Relaxed structures: P-3m1 BaMg2P2(10-11) on Pnma TaVO5(100)

2 cells of BaMg2P2(10-11) on 2 of TaVO5(100), with [11-2-3] along [011]; the film is strained by +3.7% and +0.9% in the plane and −0.6% along its normal. The learned potential PET-MAD placed the film on the substrate, for up to three pairs of terminations. DFT then relaxed up to 6 Å on each side of the interface, with the rest of the substrate held and the rest of the film rigid, and the same atoms of each slab alone.

The interface (14 Ba, 28 Mg, 80 O, 28 P, 16 Ta and 16 V atoms), relaxed in r2SCAN+rVV10:
182
Lattice="5.5396 6.9512 0 -5.5396 6.9512 0 0 0 61.44" pbc="T T F"
O -1.376 6.663 6.798
O 4.163 6.663 6.798
V -1.396 7.246 8.257
V 4.144 7.246 8.257
O 0.03 1.33 8.483
O -2.844 8.257 8.455
O 0.03 8.281 8.483
O 2.696 8.257 8.455
O -1.394 5.915 9.426
O 4.145 5.915 9.426
Ta 1.382 2.151 9.563
Ta 1.382 9.102 9.563
O 0.051 3.513 9.986
O 2.738 3.493 9.967
O 2.738 10.444 9.967
O 0.051 10.465 9.986
Ta -1.387 4.487 10.72
Ta -1.387 11.439 10.72
O -4.147 8.057 11.065
O 1.392 8.057 11.065
O -2.8 5.681 11.715
O -0.01 5.71 11.725
O 2.74 5.681 11.715
O -0.01 12.662 11.725
V -4.164 6.563 12.034
V 1.376 6.563 12.034
O -1.388 3.55 12.503
O -1.388 10.501 12.503
O -4.155 7.129 13.627
O 1.385 7.129 13.627
V -1.385 3.281 14.212
V -1.385 10.232 14.212
O 0.007 2.395 14.6
O -2.777 9.346 14.6
O 0.007 9.347 14.6
O 2.763 9.347 14.6
O -1.385 4.744 15.097
O -1.385 11.695 15.097
Ta -4.155 8.05 15.356
Ta 1.385 8.05 15.356
O 0 0 16.049
O -2.77 6.951 16.049
O 0 6.951 16.049
O 2.77 6.951 16.049
Ta -1.385 5.852 16.743
Ta 4.155 5.852 16.743
O 1.385 2.207 17.003
O 1.385 9.158 17.003
O -2.763 4.556 17.499
O -0.007 4.556 17.499
O 2.777 4.556 17.499
O -0.007 11.507 17.499
V 1.385 3.67 17.887
V 1.385 10.622 17.887
O -1.385 6.773 18.472
O 4.155 6.773 18.472
O 1.385 3.298 19.57
O 1.385 10.249 19.57
V -1.385 7.146 20.155
V 4.155 7.146 20.155
O 0.007 1.08 20.544
O -2.777 8.031 20.544
O 0.007 8.031 20.544
O 2.763 8.031 20.544
O -1.385 5.682 21.04
O 4.155 5.682 21.04
Ta 1.385 2.377 21.299
Ta 1.385 9.328 21.299
O -2.77 3.476 21.993
O 0 3.476 21.993
O 2.77 3.476 21.993
O 0 10.427 21.993
Ta -1.385 4.574 22.686
Ta -1.385 11.526 22.686
O -4.155 8.22 22.946
O 1.385 8.22 22.946
O -2.763 5.871 23.442
O -0.007 5.871 23.442
O 2.777 5.871 23.442
O -0.007 12.822 23.442
V -4.155 6.756 23.83
V 1.385 6.756 23.83
O -1.385 3.653 24.415
O -1.385 10.605 24.415
O -4.169 7.08 25.552
O 1.361 7.065 25.553
V -1.503 3.148 26.025
V -1.5 10.111 26.028
O 2.572 9.342 26.292
O -2.97 9.368 26.322
O -0.209 2.178 26.443
O -0.216 9.121 26.431
O -1.446 4.686 26.947
O -1.421 11.658 26.929
Ta -4.213 8.037 27.282
Ta 1.316 8.027 27.27
O -2.713 7.119 28.03
O 2.824 7.13 28.02
O -5.535 6.949 28.107
O -0.001 6.941 28.109
Ta 4.085 5.732 28.441
Ta -1.458 5.716 28.453
O 1.285 9.457 28.63
O 1.288 2.474 28.682
O -2.89 4.87 29.486
O 2.65 4.876 29.451
O -0.211 4.756 29.613
O -0.21 11.703 29.591
V 1.278 3.833 29.769
V 1.265 10.777 29.752
O 1.377 3.301 31.293
O 1.317 10.158 31.255
Mg 1.085 9.771 33.181
Mg 3.752 6.197 33.484
Ba 0.757 3.948 33.768
P 1.435 7.252 33.819
Ba -1.974 7.496 33.877
P -1.293 10.693 33.865
P 0.13 0.724 34.284
P -2.583 4.265 34.301
Mg 3.334 8.733 35.035
Mg 0.612 12.143 35.052
Mg 1.049 6.956 36.369
Mg -1.725 10.444 36.395
P 1.443 4.464 37.147
P -1.334 7.937 37.137
Ba 0.821 1.237 37.344
Ba -1.924 4.714 37.362
P 2.933 8.411 37.599
P 0.174 11.885 37.614
Mg 3.336 5.907 38.318
Mg 0.566 9.382 38.318
Mg 1.061 4.198 39.748
Mg -1.708 7.674 39.748
P -1.316 5.169 40.518
P -4.086 8.644 40.518
Ba 3.591 8.878 40.708
Ba 0.821 12.354 40.708
P 2.96 5.637 40.9
P 0.19 9.113 40.9
Mg 0.579 6.612 41.67
Mg -2.191 10.087 41.67
Mg 1.074 1.428 43.099
Mg -1.696 4.903 43.099
P -1.303 2.398 43.869
P -4.073 5.873 43.869
Ba 3.604 6.107 44.06
Ba 0.834 9.583 44.06
P 0.203 6.342 44.252
P -2.567 9.818 44.252
Mg 0.592 3.841 45.022
Mg -2.178 7.316 45.022
Mg -1.683 2.132 46.451
Mg -4.453 5.608 46.451
P 4.249 6.578 47.221
P 1.479 10.054 47.221
Ba 0.847 6.812 47.412
Ba -1.923 10.288 47.412
P 0.216 3.571 47.604
P -2.554 7.047 47.604
Mg 0.604 1.07 48.373
Mg -2.165 4.546 48.373
Mg 3.87 6.313 49.803
Mg 1.1 9.788 49.803
P 1.503 7.29 50.532
P -1.267 10.766 50.532
Ba 0.862 4.041 50.749
Ba -1.908 7.516 50.749
P 0.227 0.805 50.996
P -2.543 4.28 50.996
Mg 3.378 8.726 51.731
Mg 0.608 12.202 51.731
Mg 1.052 6.957 53.065
Mg -1.718 10.432 53.065
P 1.513 4.504 53.875
P -1.257 7.98 53.875
Ba 0.908 1.293 54.18
Ba -1.862 4.769 54.18
P 3.002 8.465 54.307
P 0.232 11.941 54.307
Mg 3.426 5.982 54.646
Mg 0.656 9.458 54.646

The strained slab of P-3m1 BaMg2P2(10-11) alone (14 Ba, 28 Mg and 28 P atoms), relaxed in r2SCAN+rVV10:
70
Lattice="5.5396 6.9512 0 -5.5396 6.9512 0 0 0 34.56" pbc="T T F"
Mg 3.784 6.231 6.695
Mg 1.012 9.707 6.694
P 1.446 7.226 7.036
P -1.325 10.701 7.041
Ba 0.766 3.971 7.16
Ba -2.001 7.446 7.159
P 0.162 0.762 7.466
P -2.608 4.237 7.465
Mg 3.392 8.736 8.276
Mg 0.621 12.212 8.277
Mg 1.066 6.967 9.611
Mg -1.706 10.441 9.612
P 1.444 4.461 10.348
P -1.324 7.935 10.348
Ba 0.814 1.224 10.595
Ba -1.956 4.702 10.595
P 2.941 8.402 10.809
P 0.172 11.877 10.811
Mg 3.342 5.903 11.538
Mg 0.572 9.379 11.538
Mg 1.068 4.195 12.967
Mg -1.702 7.67 12.967
P -1.31 5.165 13.737
P -4.08 8.641 13.737
Ba 3.597 8.875 13.928
Ba 0.827 12.35 13.928
P 2.966 5.634 14.12
P 0.196 9.11 14.12
Mg 0.585 6.608 14.89
Mg -2.185 10.084 14.89
Mg 1.081 1.424 16.319
Mg -1.689 4.9 16.319
P -1.297 2.394 17.089
P -4.067 5.87 17.089
Ba 3.61 6.104 17.28
Ba 0.84 9.579 17.28
P 0.209 6.339 17.472
P -2.56 9.814 17.472
Mg 0.598 3.837 18.241
Mg -2.172 7.313 18.241
Mg -1.676 2.129 19.671
Mg -4.446 5.604 19.671
P 4.256 6.575 20.441
P 1.486 10.05 20.441
Ba 0.853 6.809 20.631
Ba -1.917 10.284 20.631
P 0.222 3.568 20.823
P -2.547 7.043 20.823
Mg 0.611 1.067 21.593
Mg -2.159 4.542 21.593
Mg 3.876 6.309 23.023
Mg 1.106 9.785 23.023
P 1.509 7.287 23.752
P -1.261 10.762 23.752
Ba 0.868 4.037 23.968
Ba -1.902 7.513 23.968
P 0.234 0.801 24.216
P -2.536 4.277 24.216
Mg 3.384 8.723 24.95
Mg 0.614 12.198 24.95
Mg 1.059 6.954 26.285
Mg -1.711 10.429 26.285
P 1.519 4.501 27.095
P -1.251 7.977 27.095
Ba 0.914 1.29 27.4
Ba -1.856 4.766 27.4
P 3.008 8.462 27.527
P 0.238 11.937 27.527
Mg 3.432 5.979 27.866
Mg 0.663 9.455 27.866
